Relaxed crystal structures

Ti5NbC3 (C2/m), relaxed in r2SCAN:
{"group": "C2/m", "cell": {"a": 10.604, "b": 18.38, "c": 6.104, "beta": 125.44}, "sites": [["Ti", "4i", 0.2433, 0, 0.7304], ["Nb", "8j", 0.2479, 0.3332, 0.7428], ["Ti", "4i", 0.2424, 0, 0.2553], ["Ti", "8j", 0.2449, 0.334, 0.2554], ["Ti", "8j", 0.0045, 0.079, 0.2546], ["Ti", "8j", 0.0072, 0.4131, 0.2563], ["Ti", "8j", 0.005, 0.254, 0.254], ["C", "2a", 0, 0, 0], ["C", "4g", 0, 0.3342, 0], ["C", "2c", 0, 0, 0.5], ["C", "4h", 0, 0.3337, 0.5], ["C", "4f", 0.25, 0.25, 0.5], ["C", "8j", 0.2495, 0.0828, 0.5021]]}

Ti3CSb (Cmcm), relaxed in r2SCAN:
{"group": "Cmcm", "cell": {"a": 3.292, "b": 11.114, "c": 8.353}, "sites": [["Ti", "4c", 0, 0.0393, 0.25], ["Ti", "8f", 0, 0.3811, 0.0441], ["C", "4a", 0, 0, 0], ["Sb", "4c", 0, 0.746, 0.25]]}

V2PdC (P63/mmc), relaxed in r2SCAN:
{"group": "P6_3/mmc", "cell": {"a": 2.884, "c": 13.016}, "sites": [["V", "4f", "1/3", "2/3", 0.585], ["Pd", "2c", "1/3", "2/3", 0.25], ["C", "2a", 0, 0, 0]]}

Ti3CSb (Imma), relaxed in r2SCAN:
{"group": "Imma", "cell": {"a": 5.69, "b": 8.154, "c": 6.528}, "sites": [["Ti", "4e", 0, 0.25, 0.063], ["Ti", "8g", 0.25, 0.5446, 0.25], ["C", "4a", 0, 0, 0], ["Sb", "4e", 0, 0.25, 0.4778]]}
